Relaxed structures: Cs2SnBr4I2

Films of Cs2SnBr4I2 were cut with (100) or (101) faces. Each has the bulk's composition, and bare surfaces. Indices refer to the conventional cell of the ordered crystal (I4/mmm). The in-plane lattice was held at the bulk's, and all atoms relaxed.

Cs2SnBr4I2 (I4/mmm), relaxed in r2SCAN+rVV10:
{"group": "I4/mmm", "cell": {"a": 7.928, "c": 10.843}, "sites": [["Br", "8h", 0.2355, 0.2355, 0.5], ["Cs", "4d", 0, 0.5, 0.25], ["I", "4e", 0, 0, 0.2384], ["Sn", "2b", 0, 0, 0.5]]}

The (100) surface of Cs2SnBr4I2 (I4/mmm), 11.9 Å film, relaxed in r2SCAN+rVV10:
27
Lattice="7.9299 0 0 0 10.8363 0 0 0 24.6744" pbc="T T F"
Br 1.942 0 6.52
Br 5.988 0 6.52
Sn 0 0 8.263
I 0 2.853 8.303
I 0 7.984 8.303
Cs 3.965 2.502 8.481
Cs 3.965 8.334 8.481
Br 1.82 0 10.233
Br 6.11 0 10.233
Br 2.105 5.418 10.467
Br 5.825 5.418 10.467
I 3.965 2.574 12.337
Cs 0 2.688 12.337
Sn 3.965 5.418 12.337
Cs 0 8.148 12.337
I 3.965 8.263 12.337
Br 2.105 5.418 14.208
Br 5.825 5.418 14.208
Br 1.82 0 14.442
Br 6.11 0 14.442
Cs 3.965 2.502 16.193
Cs 3.965 8.334 16.193
Sn 0 0 16.412
I 0 2.853 16.371
I 0 7.984 16.371
Br 1.942 0 18.155
Br 5.988 0 18.155

The (101) surface of Cs2SnBr4I2 (I4/mmm), 12.8 Å film, relaxed in HSE06:
18
Lattice="8.0556 -0.0204 0 -3.8904 7.0539 0 0 0 22.7577" pbc="T T F"
I 4.074 2.337 6.249
Br -0.111 2.263 6.643
Br 2.127 6.043 6.643
Cs -1.956 5.908 6.725
Sn 5.966 1.217 8.029
Br 4.012 0.23 9.523
Br 5.892 3.404 9.523
Cs 1.975 3.58 9.683
I 7.85 0.101 9.857
I -0.118 4.82 12.901
Cs 5.757 1.341 13.075
Br 1.84 1.516 13.235
Br 3.72 4.691 13.235
Sn 1.767 3.704 14.728
Cs -2.258 6.087 16.032
Br -0.212 2.678 16.115
Br 1.715 5.932 16.115
I 3.658 2.584 16.509

The (101) surface of Cs2SnBr4I2 (I4/mmm), 12.8 Å film, relaxed in PBEsol:
18
Lattice="7.7942 -0.0001 0 -3.7469 6.8344 0 0 0 22.7577" pbc="T T F"
I 3.928 2.289 6.339
Br 0.013 2.201 6.749
Br 2.124 5.765 6.749
Cs -1.828 5.698 6.832
Sn 5.817 1.171 8.124
Br 3.859 0.189 9.622
Br 5.737 3.36 9.622
Cs 1.932 3.472 9.75
I 7.695 0.059 9.957
I -0.201 4.735 12.801
Cs 5.562 1.322 13.008
Br 1.757 1.433 13.136
Br 3.635 4.605 13.136
Sn 1.677 3.623 14.633
Cs -2.22 5.93 15.926
Br -0.313 2.593 16.009
Br 1.623 5.863 16.009
I 3.565 2.504 16.418

The (101) surface of Cs2SnBr4I2 (I4/mmm), 12.8 Å film, relaxed in r2SCAN:
18
Lattice="7.9525 -0.0122 0 -3.8337 6.9674 0 0 0 22.7577" pbc="T T F"
I 3.995 2.331 6.295
Br -0.067 2.251 6.672
Cs -1.891 5.817 6.742
Br 2.113 5.932 6.672
Sn 5.906 1.199 8.07
Br 3.954 0.204 9.58
Br 5.841 3.39 9.58
Cs 1.951 3.542 9.72
I 7.812 0.071 9.887
I -0.173 4.8 12.871
Cs 5.688 1.329 13.037
Br 1.798 1.481 13.178
Br 3.684 4.667 13.178
Sn 1.732 3.671 14.687
Cs -2.257 6.033 16.016
Br -0.247 2.632 16.085
Br 1.692 5.906 16.085
I 3.643 2.54 16.463

The (101) surface of Cs2SnBr4I2 (I4/mmm), 12.8 Å film, relaxed in r2SCAN+rVV10:
18
Lattice="7.7973 -0.0094 0 -3.7567 6.8327 0 0 0 22.7577" pbc="T T F"
I 3.895 2.301 6.353
Br -0.028 2.226 6.727
Br 2.075 5.778 6.727
Cs -1.838 5.696 6.782
Sn 5.799 1.174 8.124
Br 3.856 0.181 9.636
Br 5.736 3.355 9.636
Cs 1.912 3.476 9.763
I 7.7 0.048 9.927
I -0.209 4.732 12.831
Cs 5.579 1.304 12.994
Br 1.755 1.425 13.122
Br 3.635 4.599 13.122
Sn 1.692 3.606 14.633
Br -0.278 2.563 16.031
Br 1.659 5.835 16.031
Cs -2.225 5.926 15.976
I 3.596 2.479 16.404
